Relaxed structures: In(101) on HfO2(001) (tetragonal zirconia structure)

The metal film is strained to fit the substrate, and the learned potential PET-MAD placed it. DFT then relaxed the substrate's upper half and the film's two nearest planes, with the rest of the film rigid.

The substrate's slab alone (44 Hf and 88 O atoms), relaxed in r2SCAN+rVV10:
132
Lattice="3.5686 10.7058 0 -10.7058 7.1372 0 0 0 31.601" pbc="T T F"
O -1.844 3.571 5.5
O -8.982 7.14 5.5
O -5.413 7.14 5.5
O -1.844 7.14 5.5
O 1.724 7.14 5.5
O -8.982 10.708 5.5
O -5.413 10.708 5.5
O -1.844 10.708 5.5
O 1.724 10.708 5.5
O -5.413 14.277 5.5
O -1.844 14.277 5.5
Hf -3.631 3.571 6.44
Hf -0.062 3.571 6.44
Hf -7.2 7.139 6.44
Hf -3.631 7.139 6.44
Hf -0.062 7.139 6.44
Hf -7.2 10.708 6.44
Hf -3.631 10.708 6.44
Hf -0.062 10.708 6.44
Hf 3.506 10.708 6.44
Hf -7.2 14.277 6.44
Hf -3.631 14.277 6.44
O -0.059 1.786 7.373
O -7.197 5.355 7.373
O -3.628 5.355 7.373
O -0.059 5.355 7.373
O -7.197 8.924 7.373
O -3.628 8.924 7.373
O -0.059 8.924 7.373
O -7.197 12.492 7.373
O -3.628 12.492 7.373
O -0.059 12.492 7.373
O -7.197 16.061 7.373
O -1.828 3.57 8.092
O -8.965 7.139 8.092
O -5.397 7.139 8.092
O -1.828 7.139 8.092
O 1.741 7.139 8.092
O -8.965 10.707 8.092
O -5.396 10.707 8.092
O -1.828 10.707 8.092
O 1.741 10.708 8.092
O -5.396 14.276 8.092
O -1.828 14.276 8.092
Hf -1.78 1.786 9.068
Hf -5.349 5.355 9.068
Hf -1.78 5.355 9.068
Hf -8.918 8.923 9.068
Hf -5.349 8.923 9.068
Hf -1.78 8.923 9.068
Hf 1.788 8.923 9.068
Hf -8.918 12.492 9.068
Hf -5.349 12.492 9.068
Hf -1.78 12.492 9.068
Hf -5.349 16.061 9.068
O 0 1.784 10.091
O -7.137 5.353 10.091
O -3.569 5.353 10.091
O 0 5.353 10.091
O -7.137 8.921 10.091
O -3.569 8.921 10.091
O 0 8.921 10.091
O -7.137 12.49 10.091
O -3.569 12.49 10.091
O 0 12.49 10.091
O -7.137 16.059 10.091
O -1.784 3.566 10.716
O -8.92 7.139 10.716
O -5.352 7.131 10.716
O -1.784 7.132 10.716
O 1.784 7.134 10.717
O -8.921 10.7 10.717
O -5.35 10.707 10.715
O -1.783 10.703 10.717
O 1.786 10.703 10.717
O -5.355 14.267 10.715
O -1.785 14.272 10.716
Hf -3.566 3.561 11.702
Hf 0.002 3.556 11.703
Hf -7.133 7.127 11.704
Hf -3.565 7.125 11.702
Hf 0.002 7.128 11.704
Hf -7.131 10.695 11.699
Hf -3.563 10.693 11.705
Hf 0.005 10.692 11.704
Hf -7.136 14.266 11.706
Hf -3.568 14.265 11.7
Hf -7.132 17.833 11.702
O -0.026 1.773 12.668
O -7.209 5.343 12.656
O -3.618 5.344 12.667
O -0.039 5.341 12.667
O -7.116 8.914 12.659
O -3.59 8.909 12.661
O -0.028 8.91 12.662
O -7.189 12.477 12.67
O -3.584 12.482 12.67
O -0.021 12.481 12.667
O -7.163 16.053 12.661
O -1.823 3.56 13.407
O -8.953 7.142 13.414
O -5.396 7.118 13.414
O -1.817 7.124 13.411
O 1.754 7.13 13.411
O -8.961 10.684 13.409
O -5.382 10.703 13.409
O -1.824 10.693 13.411
O 1.74 10.694 13.415
O -5.395 14.255 13.407
O -1.823 14.27 13.408
Hf -1.855 1.775 14.334
Hf -5.333 5.34 14.345
Hf -1.766 5.341 14.337
Hf -5.423 8.911 14.328
Hf -1.834 8.909 14.338
Hf 1.761 8.911 14.342
Hf -8.918 12.476 14.327
Hf -5.375 12.479 14.342
Hf -1.835 12.481 14.33
Hf -5.353 16.049 14.323
Hf -9.003 8.914 14.351
O -0.074 1.779 15.281
O -7.14 5.338 15.258
O -3.556 5.339 15.277
O 0.007 5.337 15.272
O -7.206 8.915 15.266
O -3.627 8.907 15.259
O -0.036 8.909 15.263
O -7.153 12.474 15.281
O -3.603 12.481 15.284
O -0.059 12.485 15.275
O -7.148 16.055 15.26

The strained film alone (56 In atoms), relaxed in r2SCAN+rVV10:
56
Lattice="3.5686 10.7058 0 -10.7058 7.1372 0 0 0 31.601" pbc="T T F"
In -6.75 15.522 17.713
In -8.539 7.327 17.811
In -3.865 14.679 17.816
In 0.106 5.018 17.865
In -3.705 8.945 17.926
In 0.386 12.696 17.875
In -0.112 2.069 18.014
In -2.971 4.963 18.037
In -5.597 6.416 17.966
In -0.935 7.835 17.987
In -6.621 9.773 17.98
In 1.423 9.864 17.968
In -7.623 12.666 18.098
In -2.552 11.889 18.161
In -1.519 3.455 20.547
In -4.918 4.598 20.513
In -8.169 5.933 20.532
In -8.73 9.279 20.51
In 2.927 10.853 20.521
In -2.347 6.762 20.564
In -5.547 8.028 20.596
In -6.254 11.377 20.613
In -3.865 13.384 20.621
In -7.138 14.651 20.609
In 1.093 5.46 20.671
In 0.281 8.798 20.656
In -3.01 10.052 20.677
In -0.508 12.051 20.678
In -0.155 2.058 23.101
In -3.469 3.333 23.101
In -6.782 4.607 23.101
In -0.92 5.372 23.101
In -4.234 6.646 23.101
In 1.629 7.411 23.101
In -7.547 7.921 23.101
In -1.685 8.685 23.101
In -4.998 9.96 23.101
In 0.864 10.725 23.101
In -8.312 11.234 23.101
In -2.449 11.999 23.101
In -5.763 13.274 23.101
In -6.528 16.587 23.101
In -2.241 1.952 25.8
In 0.308 3.991 25.8
In -3.006 5.265 25.8
In -6.32 6.54 25.8
In -0.457 7.305 25.8
In -9.633 7.814 25.8
In -3.771 8.579 25.8
In 2.092 9.344 25.8
In -7.085 9.854 25.8
In -1.222 10.618 25.8
In -4.535 11.893 25.8
In -7.849 13.167 25.8
In -1.987 13.932 25.8
In -5.3 15.206 25.8

The substrate's slab alone (44 Hf and 88 O atoms), relaxed in r2SCAN+rVV10:
132
Lattice="3.5686 10.7058 0 -10.7058 7.1372 0 0 0 31.601" pbc="T T F"
O -1.844 3.571 5.5
O -8.982 7.14 5.5
O -5.413 7.14 5.5
O -1.844 7.14 5.5
O 1.724 7.14 5.5
O -8.982 10.708 5.5
O -5.413 10.708 5.5
O -1.844 10.708 5.5
O 1.724 10.708 5.5
O -5.413 14.277 5.5
O -1.844 14.277 5.5
Hf -3.631 3.571 6.44
Hf -0.062 3.571 6.44
Hf -7.2 7.139 6.44
Hf -3.631 7.139 6.44
Hf -0.062 7.139 6.44
Hf -7.2 10.708 6.44
Hf -3.631 10.708 6.44
Hf -0.062 10.708 6.44
Hf 3.506 10.708 6.44
Hf -7.2 14.277 6.44
Hf -3.631 14.277 6.44
O -0.059 1.786 7.373
O -7.197 5.355 7.373
O -3.628 5.355 7.373
O -0.059 5.355 7.373
O -7.197 8.924 7.373
O -3.628 8.924 7.373
O -0.059 8.924 7.373
O -7.197 12.492 7.373
O -3.628 12.492 7.373
O -0.059 12.492 7.373
O -7.197 16.061 7.373
O -1.828 3.57 8.092
O -8.965 7.139 8.092
O -5.397 7.139 8.092
O -1.828 7.139 8.092
O 1.741 7.139 8.092
O -8.965 10.707 8.092
O -5.396 10.707 8.092
O -1.828 10.707 8.092
O 1.741 10.708 8.092
O -5.396 14.276 8.092
O -1.828 14.276 8.092
Hf -1.78 1.786 9.068
Hf -5.349 5.355 9.068
Hf -1.78 5.355 9.068
Hf -8.918 8.923 9.068
Hf -5.349 8.923 9.068
Hf -1.78 8.923 9.068
Hf 1.788 8.923 9.068
Hf -8.918 12.492 9.068
Hf -5.349 12.492 9.068
Hf -1.78 12.492 9.068
Hf -5.349 16.061 9.068
O 0 1.784 10.091
O -7.137 5.353 10.091
O -3.569 5.353 10.091
O 0 5.353 10.091
O -7.137 8.921 10.091
O -3.569 8.921 10.091
O 0 8.921 10.091
O -7.137 12.49 10.091
O -3.569 12.49 10.091
O 0 12.49 10.091
O -7.137 16.059 10.091
O -5.353 3.568 10.707
O -1.785 3.568 10.707
O -8.922 7.137 10.707
O -5.353 7.137 10.707
O -1.785 7.137 10.707
O 1.784 7.137 10.707
O -8.922 10.705 10.707
O -5.353 10.705 10.707
O -1.785 10.705 10.707
O 1.784 10.705 10.707
O -5.353 14.274 10.707
Hf -3.566 3.564 11.695
Hf 0.002 3.564 11.695
Hf -7.135 7.133 11.695
Hf -3.566 7.133 11.695
Hf 0.002 7.133 11.695
Hf -7.135 10.701 11.695
Hf -3.566 10.701 11.695
Hf 0.002 10.701 11.695
Hf -7.135 14.27 11.695
Hf -3.566 14.27 11.695
Hf -7.135 17.838 11.695
O -0.025 1.78 12.659
O -7.162 5.348 12.659
O -3.594 5.348 12.659
O -0.025 5.348 12.659
O -7.162 8.917 12.659
O -3.594 8.917 12.659
O -0.025 8.917 12.659
O -7.162 12.486 12.659
O -3.594 12.486 12.659
O -0.025 12.486 12.659
O -7.162 16.054 12.659
O -1.824 3.564 13.403
O -8.962 7.132 13.403
O -5.393 7.133 13.403
O -1.824 7.133 13.403
O 1.744 7.133 13.403
O -8.962 10.701 13.403
O -5.393 10.701 13.403
O -1.824 10.701 13.403
O 1.744 10.701 13.403
O -5.393 14.27 13.403
O -1.824 14.27 13.403
Hf -1.835 1.78 14.329
Hf -5.404 5.348 14.329
Hf -1.835 5.348 14.329
Hf 1.733 5.348 14.329
Hf -8.973 8.917 14.329
Hf -5.404 8.917 14.329
Hf -1.835 8.917 14.329
Hf 1.733 8.917 14.329
Hf -5.404 12.485 14.329
Hf -1.835 12.485 14.329
Hf -5.404 16.054 14.329
O -0.048 1.78 15.264
O -7.185 5.348 15.264
O -3.616 5.348 15.264
O -0.048 5.348 15.264
O -7.185 8.917 15.264
O -3.616 8.917 15.264
O -0.048 8.917 15.264
O -7.185 12.485 15.264
O -3.616 12.485 15.264
O -0.048 12.485 15.264
O -7.185 16.054 15.264

The strained film alone (56 In atoms), relaxed in r2SCAN+rVV10:
56
Lattice="3.5686 10.7058 0 -10.7058 7.1372 0 0 0 31.601" pbc="T T F"
In -1.545 1.579 17.815
In 1.004 3.618 17.815
In -2.309 4.893 17.815
In -5.623 6.167 17.815
In 0.24 6.932 17.815
In -8.937 7.442 17.815
In -3.074 8.207 17.815
In 2.789 8.971 17.815
In -6.388 9.481 17.815
In -0.525 10.246 17.815
In -3.839 11.52 17.815
In -7.152 12.795 17.815
In -1.29 13.56 17.815
In -4.603 14.834 17.815
In -1.046 3.451 20.39
In -4.359 4.726 20.39
In 1.503 5.49 20.39
In -7.673 6 20.39
In -1.81 6.765 20.39
In -5.124 8.039 20.39
In 0.739 8.804 20.39
In -8.438 9.314 20.39
In -2.575 10.079 20.39
In 3.288 10.843 20.39
In -5.889 11.353 20.39
In -0.026 12.118 20.39
In -3.34 13.392 20.39
In -6.654 14.667 20.39
In 0.227 2.083 22.891
In -3.087 3.358 22.891
In -6.401 4.632 22.891
In -0.538 5.397 22.891
In -3.852 6.671 22.891
In 2.011 7.436 22.891
In -7.166 7.946 22.891
In -1.303 8.71 22.891
In -4.617 9.985 22.891
In 1.246 10.75 22.891
In -7.93 11.26 22.891
In -2.068 12.024 22.891
In -5.381 13.299 22.891
In -6.146 16.612 22.891
In -1.86 1.977 25.59
In 0.689 4.016 25.59
In -2.625 5.29 25.59
In -5.938 6.565 25.59
In -0.076 7.33 25.59
In -9.252 7.839 25.59
In -3.389 8.604 25.59
In 2.473 9.369 25.59
In -6.703 9.879 25.59
In -0.84 10.643 25.59
In -4.154 11.918 25.59
In -7.468 13.192 25.59
In -1.605 13.957 25.59
In -4.919 15.232 25.59
